Relaxed surfaces of GeAs4Se8 (F-43m)

Miller indices refer to the conventional cell with roughly a = 11.1 Å. A slab's termination, or an adsorbate's site, needn't be the most stable one. Unless it was free, the lattice is the bulk crystal's, which may come from another functional.

A (100) slab (8 As, 2 Ge and 16 Se atoms), relaxed in r2SCAN+rVV10:
26
Lattice="7.7604 0 0 0 7.7604 0 0 0 22.1149" pbc="T T F"
Se 1.931 0 6.873
Se 5.829 0 6.873
Se 2.008 3.88 7.032
Se 5.752 3.88 7.032
As 3.88 2.016 7.131
As 3.88 5.745 7.131
Ge 0 0 8.227
As 2.021 3.88 9.499
As 5.739 3.88 9.499
Se 3.88 2.002 9.554
Se 3.88 5.759 9.554
Se 0 1.907 9.679
Se 0 5.853 9.679
Se 1.973 3.88 12.436
Se 5.788 3.88 12.436
Se 1.879 0 12.561
Se 5.882 0 12.561
As 0 1.859 12.616
As 0 5.902 12.616
Ge 3.88 3.88 13.888
As 1.864 0 14.984
As 5.896 0 14.984
Se 0 1.872 15.083
Se 0 5.888 15.083
Se 3.88 1.949 15.241
Se 3.88 5.811 15.241

A (100) slab with O added as an adsorbate (8 As, 2 Ge, 1 O and 16 Se atoms), relaxed in r2SCAN+rVV10 with the first 13 atoms held:
27
Lattice="7.7604 0 0 0 7.7604 0 0 0 22.1149" pbc="T T F"
Se 1.931 0 5.623
Se 5.829 0 5.623
Se 2.008 3.88 5.782
Se 5.752 3.88 5.782
As 3.88 2.016 5.881
As 3.88 5.745 5.881
Ge 0 0 6.977
As 2.021 3.88 8.249
As 5.739 3.88 8.249
Se 3.88 2.002 8.304
Se 3.88 5.759 8.304
Se 0 1.907 8.429
Se 0 5.853 8.429
Se 5.784 3.905 11.246
Se 1.954 3.984 11.238
Se 5.754 0.067 11.328
As 7.597 1.791 11.335
As 0.12 5.883 11.632
Se 1.791 0.09 11.775
Ge 3.884 3.985 12.658
As 5.503 0.337 13.716
Se 7.222 2.286 13.779
Se 7.725 5.879 14.028
Se 3.752 2.021 14.059
Se 3.957 5.765 14.117
As 1.7 7.639 14.227
O 0.666 1.323 14.686

A (100) slab (8 As, 2 Ge and 16 Se atoms), relaxed in r2SCAN+rVV10 with the first 13 atoms held:
26
Lattice="7.7604 0 0 0 7.7604 0 0 0 22.1149" pbc="T T F"
Se 1.931 0 5.623
Se 5.829 0 5.623
Se 2.008 3.88 5.782
Se 5.752 3.88 5.782
As 3.88 2.016 5.881
As 3.88 5.745 5.881
Ge 0 0 6.977
As 2.021 3.88 8.249
As 5.739 3.88 8.249
Se 3.88 2.002 8.304
Se 3.88 5.759 8.304
Se 0 1.907 8.429
Se 0 5.853 8.429
Se 1.962 3.801 11.241
Se 5.69 3.993 11.239
Se 5.761 0.108 11.446
Se 1.882 7.684 11.445
As 0.301 1.859 11.491
As 7.349 5.934 11.495
Ge 3.825 3.894 12.71
As 5.836 0.509 13.837
As 1.818 7.287 13.839
Se 7.736 2.032 13.895
Se 7.673 5.767 13.898
Se 3.93 2.032 14.164
Se 3.72 5.756 14.161

A (100) slab with S added as an adsorbate (8 As, 2 Ge, 1 S and 16 Se atoms), relaxed in r2SCAN+rVV10 with the first 13 atoms held:
27
Lattice="7.7604 0 0 0 7.7604 0 0 0 22.1149" pbc="T T F"
Se 1.931 0 5.623
Se 5.829 0 5.623
Se 2.008 3.88 5.782
Se 5.752 3.88 5.782
As 3.88 2.016 5.881
As 3.88 5.745 5.881
Ge 0 0 6.977
As 2.021 3.88 8.249
As 5.739 3.88 8.249
Se 3.88 2.002 8.304
Se 3.88 5.759 8.304
Se 0 1.907 8.429
Se 0 5.853 8.429
Se 2.04 7.59 10.769
As 0.333 1.476 10.936
Se 2.217 3.924 11.171
Se 5.973 3.959 11.226
Se 6.1 0.042 11.322
As 0.325 5.762 11.398
Ge 4.112 4.063 12.638
As 6.057 0.52 13.728
Se 0.333 5.85 13.804
As 2.114 7.497 13.806
Se 0.281 2.026 14.07
Se 4.234 2.118 14.057
Se 4.058 5.856 14.205
S 1.154 0.796 15.685

A (100) slab with S added as an adsorbate (8 As, 2 Ge, 1 S and 16 Se atoms), relaxed in r2SCAN+rVV10 with the first 13 atoms held:
27
Lattice="7.7604 0 0 0 7.7604 0 0 0 22.1149" pbc="T T F"
Se 1.931 0 5.623
Se 5.829 0 5.623
Se 2.008 3.88 5.782
Se 5.752 3.88 5.782
As 3.88 2.016 5.881
As 3.88 5.745 5.881
Ge 0 0 6.977
As 2.021 3.88 8.249
As 5.739 3.88 8.249
Se 3.88 2.002 8.304
Se 3.88 5.759 8.304
Se 0 1.907 8.429
Se 0 5.853 8.429
Se 1.96 4.021 11.192
Se 5.732 3.981 11.28
Se 5.85 0.031 11.4
As 0.055 1.776 11.436
As 7.518 5.742 11.5
Se 1.9 0.132 11.626
Ge 3.783 4.211 12.673
Se 0.012 2.171 13.834
As 5.732 7.678 13.819
As 2.012 0.796 13.959
Se 3.849 6.11 14.069
Se 3.807 2.429 14.232
Se 7.634 6.004 14.153
S 6.717 4.685 15.493

A (100) slab with S added as an adsorbate (8 As, 2 Ge, 1 S and 16 Se atoms), relaxed in r2SCAN+rVV10 with the first 13 atoms held:
27
Lattice="7.7604 0 0 0 7.7604 0 0 0 22.1149" pbc="T T F"
Se 1.931 0 5.623
Se 5.829 0 5.623
Se 2.008 3.88 5.782
Se 5.752 3.88 5.782
As 3.88 2.016 5.881
As 3.88 5.745 5.881
Ge 0 0 6.977
As 2.021 3.88 8.249
As 5.739 3.88 8.249
Se 3.88 2.002 8.304
Se 3.88 5.759 8.304
Se 0 1.907 8.429
Se 0 5.853 8.429
Se 2.306 4.059 11.037
Se 2.237 0.294 11.244
As 0.234 1.947 11.277
As 0.585 5.695 11.282
Se 6.237 4.145 11.401
Se 6.06 0.32 11.471
As 2.096 0.332 13.592
Ge 5.479 4.404 13.623
As 5.956 0.486 13.834
Se 0.42 2.115 13.779
Se 1.157 5.523 13.846
Se 4.099 6.269 14.04
Se 4.392 2.39 14.32
S 7.081 5.186 15.025

A (100) slab with S added as an adsorbate (8 As, 2 Ge, 1 S and 16 Se atoms), relaxed in r2SCAN+rVV10 with the first 13 atoms held:
27
Lattice="7.7604 0 0 0 7.7604 0 0 0 22.1149" pbc="T T F"
Se 1.931 0 5.623
Se 5.829 0 5.623
Se 2.008 3.88 5.782
Se 5.752 3.88 5.782
As 3.88 2.016 5.881
As 3.88 5.745 5.881
Ge 0 0 6.977
As 2.021 3.88 8.249
As 5.739 3.88 8.249
Se 3.88 2.002 8.304
Se 3.88 5.759 8.304
Se 0 1.907 8.429
Se 0 5.853 8.429
Se 1.935 3.886 11.159
Se 5.839 3.878 11.174
Se 2.02 0.005 11.26
As 0.034 1.834 11.451
As 0.078 5.945 11.45
Se 5.954 0.003 11.791
Ge 3.852 3.882 12.539
As 2.491 0.003 13.647
Se 0.288 1.981 13.915
Se 0.298 5.784 13.917
Se 4.025 2.007 13.967
Se 4.034 5.759 13.964
As 6.739 0 14.144
S 5.724 7.757 15.929

A (100) slab (8 As, 2 Ge and 16 Se atoms), relaxed in HSE06+D4 with the first 13 atoms held:
26
Lattice="7.7604 0 0 0 7.7604 0 0 0 22.1149" pbc="T T F"
Se 1.931 0 5.623
Se 5.829 0 5.623
Se 2.008 3.88 5.782
Se 5.752 3.88 5.782
As 3.88 2.016 5.881
As 3.88 5.745 5.881
Ge 0 0 6.977
As 2.021 3.88 8.249
As 5.739 3.88 8.249
Se 3.88 2.002 8.304
Se 3.88 5.759 8.304
Se 0 1.907 8.429
Se 0 5.853 8.429
Se 1.971 3.781 11.211
Se 5.719 4.002 11.213
Se 5.799 0.104 11.383
Se 1.899 7.678 11.384
As 0.362 1.847 11.457
As 7.334 5.931 11.456
Ge 3.845 3.888 12.655
As 5.863 0.51 13.755
Se 0.007 2.003 13.84
Se 7.692 5.777 13.838
As 1.837 7.27 13.755
Se 3.97 2.023 14.086
Se 3.728 5.753 14.086

A (100) slab with O added as an adsorbate (8 As, 2 Ge, 1 O and 16 Se atoms), relaxed in HSE06+D4 with the first 13 atoms held:
27
Lattice="7.7604 0 0 0 7.7604 0 0 0 22.1149" pbc="T T F"
Se 1.931 0 5.623
Se 5.829 0 5.623
Se 2.008 3.88 5.782
Se 5.752 3.88 5.782
As 3.88 2.016 5.881
As 3.88 5.745 5.881
Ge 0 0 6.977
As 2.021 3.88 8.249
As 5.739 3.88 8.249
Se 3.88 2.002 8.304
Se 3.88 5.759 8.304
Se 0 1.907 8.429
Se 0 5.853 8.429
Se 5.786 3.874 11.18
Se 1.97 4.005 11.216
Se 5.752 0.067 11.277
As 7.472 1.819 11.29
As 0.274 5.886 11.583
Se 1.793 0.098 11.717
Ge 3.912 3.975 12.608
As 5.494 0.316 13.643
Se 7.184 2.279 13.733
Se 3.744 2.009 13.98
Se 3.99 5.784 14.029
Se 0.013 5.903 13.96
As 1.708 7.67 14.141
O 0.655 1.329 14.596

A (110) slab (20 As, 5 Ge and 40 Se atoms), relaxed in r2SCAN+rVV10:
65
Lattice="7.7604 0 0 0 10.9749 0 0 0 33.278" pbc="T T F"
Se 0 9.797 6.688
Se 0 3.83 6.869
As 0 7.402 7.052
As 1.661 3.743 8.622
As 6.099 3.743 8.622
Ge 0 0.031 8.716
Se 2.02 1.289 8.721
Se 5.741 1.289 8.721
Se 1.777 7.072 8.65
Se 5.984 7.072 8.65
As 0 7.043 10.341
Se 0 4.049 10.385
Se 0 9.677 10.707
Se 3.88 4.078 10.855
Se 3.88 9.651 10.908
As 3.88 1.463 11.143
Se 1.94 6.83 12.684
Se 5.82 6.83 12.684
As 2.163 9.656 12.709
As 5.597 9.656 12.709
Se 2.038 1.322 12.81
Se 5.722 1.322 12.81
Ge 3.88 5.476 12.778
As 3.88 1.23 14.606
Se 3.88 9.615 14.569
Se 3.88 4.133 14.723
Se 0 9.571 14.694
Se 0 4.181 14.78
As 0 6.754 14.832
Se 1.916 1.308 16.639
Se 5.845 1.308 16.639
As 1.76 4.258 16.639
As 6 4.258 16.639
Se 1.839 6.789 16.639
Se 5.922 6.789 16.639
Ge 0 10.873 16.639
As 0 6.754 18.446
Se 0 4.181 18.498
Se 3.88 4.133 18.555
Se 0 9.571 18.584
As 3.88 1.23 18.672
Se 3.88 9.615 18.709
Se 2.038 1.322 20.468
Se 5.722 1.322 20.468
Ge 3.88 5.476 20.5
Se 1.94 6.83 20.594
Se 5.82 6.83 20.594
As 2.163 9.656 20.569
As 5.597 9.656 20.569
As 3.88 1.463 22.135
Se 3.88 4.078 22.423
Se 3.88 9.651 22.37
Se 0 9.677 22.571
Se 0 4.049 22.893
As 0 7.043 22.937
Ge 0 0.031 24.562
Se 2.02 1.289 24.557
Se 5.741 1.289 24.557
Se 1.777 7.072 24.628
Se 5.984 7.072 24.628
As 1.661 3.743 24.656
As 6.099 3.743 24.656
As 0 7.402 26.226
Se 0 3.83 26.409
Se 0 9.797 26.59

A (531) slab (24 As, 6 Ge and 48 Se atoms), relaxed in r2SCAN+rVV10 with the first 33 atoms held:
78
Lattice="13.4414 0 0 -2.2402 13.2534 0 0 0 27.071" pbc="T T F"
As 0.193 4.577 11.348
Ge 0 0 11.64
Se 5.607 2.091 11.881
Se 12.328 2.07 11.87
Se 4.48 8.716 11.859
Se 11.096 8.692 11.904
As 3.264 6.134 12.195
As 9.984 6.428 12.355
As 2.24 12.777 12.515
Se 2.24 3.84 12.701
Se 8.948 3.784 12.803
Se 7.894 10.315 12.788
Se 1.173 10.476 12.875
As 6.914 7.985 13.203
Ge 6.721 3.408 13.495
Se 5.607 5.478 13.725
Se 12.328 5.499 13.736
Se 11.201 12.124 13.714
Se 4.375 12.1 13.759
As 9.984 9.542 14.05
As 3.264 9.836 14.21
As 11.201 2.931 14.37
Se 3.413 0.47 14.643
Se 8.961 7.248 14.556
Se 10.134 0.63 14.73
Se 2.227 7.192 14.658
As 0.193 11.393 15.058
Ge 0 6.816 15.35
Se -0.106 2.254 15.614
Se 6.721 2.279 15.569
Se -1.113 8.886 15.58
Se 5.607 8.907 15.591
As 3.264 12.95 15.905
As 8.951 2.344 7.211
Se 7.881 0.179 7.44
Se 3.229 8.667 8.21
Se 11.088 1.829 8.29
As 2.47 6.489 8.907
Se 6.74 10.118 9.009
As 7.839 12.722 9.014
Se 7.976 3.524 9.079
Se 1.014 3.552 9.254
As 6.942 0.811 9.736
Ge 4.547 9.871 9.806
Se 3.312 11.929 9.913
Se 11.221 5.271 10.001
Se 4.335 5.466 10.04
Se 10.087 11.933 9.987
As 10.138 3.138 10.342
As 2.896 2.816 10.533
As 8.869 9.408 10.714
Se 2.231 0.344 10.854
Se 1.17 6.991 10.949
Se 8.935 0.234 11
Se 7.863 7.075 11.044
As 4.431 6.577 16.201
As 9.974 13.097 16.194
Se 10.193 3.948 16.428
Se 2.24 10.653 16.403
Se 9.035 10.521 16.511
Se 3.565 3.968 16.769
As 9.218 1.214 16.945
Ge 6.799 10.26 17.18
Se 0.047 5.652 17.438
Se 6.673 5.844 17.441
As 12.316 3.458 17.5
Se 5.627 12.304 17.475
Se -1.142 12.229 17.59
As 5.661 3.528 17.961
Se 11.179 0.615 18.262
Ge 2.376 0.699 18.325
Se 3.54 7.474 18.33
Se 4.615 0.609 18.437
As 2.612 4.568 18.965
Se 1.26 2.43 19.34
Se 6.868 9.141 19.281
As 5.686 7.051 19.355
Se 4.615 4.09 20.165

A (311) slab (16 As, 4 Ge and 32 Se atoms), relaxed in r2SCAN+rVV10 with the first 20 atoms held:
52
Lattice="7.7604 0 0 -3.8802 12.8692 0 0 0 27.7825" pbc="T T F"
As 0 11.497 11.771
Se 0 7.13 12.543
Se 1.929 0.581 12.57
Se 5.832 0.581 12.57
Se 3.88 7.013 12.55
As -1.773 8.825 13.283
As 1.773 8.825 13.283
As 3.88 2.441 13.568
Ge 0 0 13.803
Se 0 10.474 14.119
Se 3.88 10.543 14.214
Se 2.032 4.067 14.275
Se 5.729 4.067 14.275
As 3.88 5.648 15.08
Se 0 1.163 15.859
Se 3.88 1.28 15.852
Se -1.929 7.601 15.879
Se 1.929 7.601 15.879
As 2.108 2.975 16.592
As 5.653 2.975 16.592
As 0 1.453 7.197
Se 1.855 2.917 7.759
Se 5.905 2.917 7.759
As 0 4.629 8.858
Se 0 0.131 9.249
Se 1.971 6.483 9.205
Se 5.789 6.483 9.205
Se 3.88 0.116 9.348
As 1.946 1.749 10.054
As 5.815 1.749 10.054
As 0 8.178 10.319
Ge 3.88 5.875 10.468
Se 3.88 3.51 10.911
Se 0 3.598 10.966
Se -1.851 9.899 10.984
Se 1.851 9.899 10.984
As 3.88 9.345 16.808
Ge 0 6.963 17.165
Se 3.88 4.622 17.422
Se 0 4.657 17.584
Se -2.002 11.026 17.612
Se 2.002 11.026 17.612
As 3.88 12.69 18.457
Se 3.88 8.226 19.059
Se 0 8.123 19.217
Se 1.918 1.799 19.265
Se 5.842 1.799 19.265
Ge 3.88 0.732 19.667
As -2.06 9.926 19.779
As 2.06 9.926 19.779
Se 3.88 11.605 20.685
Se 0 11.657 20.823

A (210) slab (20 As, 5 Ge and 40 Se atoms), relaxed in r2SCAN+rVV10 with the first 27 atoms held:
65
Lattice="10.9749 0 0 -5.4874 12.2703 0 0 0 27.3755" pbc="T T F"
Ge 0 2.454 11.234
Se 9.611 0.624 11.844
Se 4.18 0.7 11.818
As 6.741 0.772 11.794
Se 1.307 6.778 11.934
Se 6.851 6.752 11.858
As -1.253 6.802 12.006
As 4.234 3.015 12.915
Se 6.795 3.039 12.988
Se 1.364 3.064 13.063
As 1.253 9.044 13.127
Se -1.307 9.116 13.103
Se 4.124 9.192 13.078
Ge 5.487 7.362 13.688
As 1.253 5.68 14.248
Se 4.124 5.533 14.298
Se -1.307 5.608 14.272
Se 1.364 11.66 14.312
Se -4.18 11.686 14.388
As 4.234 11.71 14.46
As -1.253 7.923 15.369
Se 1.307 7.947 15.442
Se 4.124 1.83 15.532
Se 6.851 7.972 15.517
As 1.253 1.682 15.581
Se 9.668 1.754 15.557
Ge 5.487 0 16.142
Se 1.244 8.951 6.856
Se -3.841 9.042 6.954
As 3.641 9.11 7.186
As -3.719 11.164 8.045
Se 3.959 11.324 8.056
Se -1.28 11.57 8.051
Ge -0.007 9.691 8.718
As 7.166 8.042 9.202
Se -1.281 7.756 9.301
Se 3.998 8.001 9.315
Se 1.385 1.791 9.409
Se 6.923 1.808 9.554
As 3.855 1.989 9.725
Se -4.03 10.202 10.296
As 4.04 10.262 10.282
Se -1.367 4.279 10.528
Se 1.33 10.399 10.579
As 7.043 3.955 10.693
Se 4.079 4.19 10.712
Se 4.079 10.534 16.663
As -3.932 10.769 16.682
Se 1.33 4.325 16.796
Se -1.367 10.446 16.847
As 4.04 4.463 17.094
Se 6.944 4.523 17.08
As 9.342 0.465 17.651
Se 1.436 0.646 17.822
Se 6.872 0.663 17.966
Se 3.998 6.724 18.061
Se -1.281 6.969 18.075
As 7.166 6.682 18.173
Ge -0.007 5.033 18.657
Se -1.28 3.154 19.324
Se 3.959 3.4 19.32
As 7.256 3.561 19.331
As 3.641 5.614 20.189
Se 7.134 5.683 20.422
Se 1.244 5.774 20.52

A (511) slab (20 As, 5 Ge and 40 Se atoms), relaxed in r2SCAN+rVV10 with the first 26 atoms held:
65
Lattice="7.7604 0 0 -3.8802 20.1621 0 0 0 25.8805" pbc="T T F"
As 0 15.064 11.174
Se 3.88 6.712 11.532
Se 0 6.826 11.505
Se -1.849 16.784 11.605
Se 1.849 16.784 11.605
Ge 3.88 12.695 11.807
As 1.773 8.62 11.957
As 5.988 8.62 11.957
As 0 18.475 12.139
Se 0 10.384 12.512
Se 1.929 0.371 12.607
Se 5.832 0.371 12.607
Se 3.88 10.468 12.594
As 3.88 2.369 13.286
Se 3.88 14.179 13.644
Se 0 14.294 13.618
Se 2.032 4.09 13.717
Se 5.729 4.09 13.717
Ge 0 0 13.919
As -1.773 16.087 14.069
As 1.773 16.087 14.069
As 3.88 5.781 14.251
Se 0 17.852 14.624
Se 1.929 7.839 14.719
Se 5.832 7.839 14.719
Se 3.88 17.935 14.706
As 0 0.368 7.181
Se 1.851 1.901 7.487
Se 5.909 1.901 7.487
As 0 3.772 8.29
Se 1.965 5.649 8.318
Se 5.796 5.649 8.318
As 0 7.577 9.159
Se 3.88 19.571 9.44
Se 0 19.554 9.52
Ge 3.88 5.261 9.633
Se 1.858 9.32 9.569
Se 5.902 9.32 9.569
As 1.943 1.123 9.957
As 5.817 1.123 9.957
As 0 11.149 10.193
Se 3.88 3.031 10.522
Se 0 3.096 10.546
Se -1.961 13.057 10.47
Se 1.961 13.057 10.47
As 3.88 9.735 15.313
Se 3.88 1.6 15.66
Se 0 1.495 15.754
Se -2.002 11.504 15.836
Se 2.002 11.504 15.836
As 2.027 3.406 16.069
As 5.733 3.406 16.069
Ge 0 7.439 16.093
As 3.88 13.289 16.361
Se 3.88 5.174 16.673
Se 0 5.21 16.826
Se -1.963 15.351 16.842
Se 1.963 15.351 16.842
Ge 0 14.369 17.438
Se 3.88 8.999 17.749
Se 0 8.898 17.924
As 2.08 10.788 18.167
As 5.681 10.788 18.167
Se 3.88 12.579 18.777
Se 0 12.679 18.928

A (310) slab (24 As, 6 Ge and 48 Se atoms), relaxed in r2SCAN+rVV10 with the first 32 atoms held:
78
Lattice="10.9749 0 0 0 17.3528 0 0 0 26.0264" pbc="T T F"
As 1.253 14.032 11.203
Se 9.668 13.964 11.237
Se 4.18 5.124 11.319
Se 9.611 5.196 11.283
Se 4.124 13.893 11.273
As 6.741 5.056 11.353
As 9.721 16.41 11.996
Ge 0 3.471 12.146
Se 1.307 16.444 12.064
Se 6.851 16.48 12.135
Se 1.307 7.85 12.227
Se 6.851 7.814 12.156
As 9.721 7.884 12.295
As 6.741 1.885 12.938
Se 9.611 1.746 13.008
Se 4.18 1.817 12.972
Se 4.124 10.401 13.018
As 1.253 10.262 13.088
Se 9.668 10.33 13.054
As 4.234 4.263 13.731
Se 6.795 4.297 13.799
Se 1.364 4.333 13.871
Ge 5.487 8.676 13.881
Se 1.364 13.02 13.891
As 4.234 13.089 14.031
Se 6.795 13.055 13.963
Se 4.124 6.951 14.743
Se 9.668 7.023 14.708
As 1.253 7.091 14.674
Se 4.18 15.536 14.789
As 6.741 15.468 14.823
Se 9.611 15.607 14.754
Se 1.25 9.175 6.957
Se 7.17 9.334 7.001
As 3.645 9.437 7.231
As 7.283 11.596 7.75
Se 3.956 11.755 7.736
Se 9.708 12.002 7.727
Ge 0.002 10.233 8.663
Se 6.865 14.664 8.709
Se 1.442 14.728 8.836
As 9.332 14.948 8.983
As 7.103 8.689 9.38
Se 4.04 8.674 9.507
Se 4.12 17.306 9.461
Se 9.69 8.426 9.58
As 1.617 17.003 9.655
Se 9.531 17.251 9.656
Se 6.928 10.997 10.129
As 4.07 11.074 10.115
Se 1.414 2.679 10.406
Se 1.335 11.22 10.369
Ge 5.488 15.6 10.416
Se 6.823 2.656 10.581
As 3.967 2.709 10.69
As 9.454 9.438 15.336
Se 1.336 9.491 15.445
Se 6.901 9.468 15.62
Ge 0 13.9 15.61
Se 6.823 0.927 15.657
As 9.557 1.072 15.911
Se 1.44 1.15 15.898
Se 4.202 3.721 16.447
Se 4.044 12.249 16.371
As 7.105 12.497 16.371
Se 9.528 3.473 16.519
As 1.615 3.458 16.646
Se 9.607 12.194 16.565
As 3.845 14.552 17.043
Se 6.93 14.772 17.19
Se 1.378 14.836 17.317
Ge 5.489 1.914 17.363
Se 4.221 0.145 18.299
Se 9.444 0.392 18.29
As 1.795 0.551 18.276
As 9.133 2.71 18.795
Se 1.682 2.813 19.025
Se 6.738 2.972 19.069

A (331) slab (20 As, 5 Ge and 40 Se atoms), relaxed in r2SCAN+rVV10 with the first 31 atoms held:
65
Lattice="7.7604 0 0 3.8802 16.9134 0 0 0 28.0835" pbc="T T F"
Se 3.88 4.461 11.175
Se 5.729 12.845 11.181
Se 9.792 12.845 11.181
As 5.653 10.352 11.768
As 9.868 10.352 11.768
As 3.88 1.704 11.986
Se 1.952 7.559 12.427
Se 5.809 7.559 12.427
Se 3.88 16.029 12.412
Se 7.76 16.107 12.499
Ge 3.88 6.231 12.74
As 3.88 13.199 12.919
Se 3.88 10.724 13.58
Se 2.032 2.163 13.699
Se 5.729 2.163 13.699
Se 7.76 10.693 13.693
As 5.988 16.584 14.286
As 9.533 16.584 14.286
As 7.76 7.935 14.503
Se 3.88 5.346 14.93
Se 5.832 13.79 14.945
Se 9.689 13.79 14.945
Se 7.76 5.425 15.017
Ge 7.76 12.463 15.257
As 3.88 2.517 15.436
Se 3.88 0.042 16.098
Se 7.76 0.011 16.211
Se 5.912 8.394 16.216
Se 9.609 8.394 16.216
As 1.773 5.901 16.804
As 5.988 5.901 16.804
As 7.76 5.973 7.196
Se 7.76 3.481 7.58
Se 1.803 6.6 8.639
Se 5.958 6.6 8.639
Se 3.88 15.092 8.698
As 1.71 3.765 9.476
As 6.05 3.765 9.476
As 3.88 12.764 9.552
Se 1.993 1.229 9.737
Se 5.767 1.229 9.737
Se 7.76 9.752 9.841
Se 3.88 9.839 10.082
Ge 3.88 16.906 10.222
As 7.76 7.405 10.304
Se 7.76 4.201 11.131
As 3.88 14.414 16.972
Se 1.982 3.122 17.497
Se 5.779 3.122 17.497
Se 7.76 11.653 17.461
Ge 7.76 1.906 17.734
Se 3.88 11.694 17.736
As 7.76 8.798 17.901
Se 7.76 6.292 18.589
Se 5.684 14.825 18.715
Se 9.837 14.825 18.715
Se 3.88 6.227 18.873
Ge 3.88 8.374 19.533
As 5.555 12.125 19.472
As 9.965 12.125 19.472
Se 7.76 1.033 19.976
Se 5.847 9.409 20.04
Se 9.674 9.409 20.04
As 3.88 15.581 20.189
Se 3.88 12.458 21.207
